Hexagonal NbCr6Sn5Ge from first principles

NbCr6Sn5Ge was built from ZrCr6Ge6 (P6/mmm; itself a constructed crystal) by replacing Zr by Nb, then replacing 83.3% of the Ge by Sn in an ordered pattern.

Method
Structure relaxed by r2SCAN in the program VASP. Relaxed separately: PBEsol (VASP) and the machine-learned potential MACE-MPA-0.

Computing times, on virtual CPUs of a shared Intel Xeon server
Method | k-points | One run
r2SCAN (VASP) | 8×8×4 | not given
r2SCAN (GPAW) | 8×8×4 | 3.6 min on 8 CPUs
PBEsol (VASP) | 8×8×4 | not given
SCAN (VASP) | 8×8×4 | not given
TM (VASP) | 8×8×4 | not given
MACE-MPA-0 | n/a | under 1 s on 1 CPU
One run is the wall time to compute the 13-atom cell from scratch, at fixed geometry with those k-points, plus any analysis of its bands, orbitals and charges, which differs between methods.

The properties listed below are for a state with no moment on Cr. The density of states is a broadened average over interpolated bands, and can be 20% or more from the value at the Fermi level itself.

Properties
Formation energy (eV/atom): r2SCAN gives 0.345, PBEsol gives 0.141, MACE-MPA-0 gives 0.226
Volume per atom (Å³): r2SCAN gives 16.17, PBEsol gives 15.86, MACE-MPA-0 gives 16.66
Density of states within 0.4 eV of E_F (states/eV per atom): r2SCAN gives 1.00, PBEsol gives 1.19

It has no band gap in r2SCAN, and the states at the Fermi level are mainly Cr d.

Stability
At 0 K, MACE-MPA-0 finds it unstable, with imaginary vibration at the zone centre (down to 63i cm⁻¹). In r2SCAN it is unstable against its elements.

Structure
Hexagonal, P-6m2 (No. 187), with a = 5.246 Å, c = 8.819 Å
Cr 6n (0.5094, 0.0188, 0.253)
Sn 1c (1/3, 2/3, 0), 1e (2/3, 1/3, 0), 1d (1/3, 2/3, 1/2), 2g (0, 0, 0.328)
Ge 1f (2/3, 1/3, 1/2)
Nb 1a (0, 0, 0)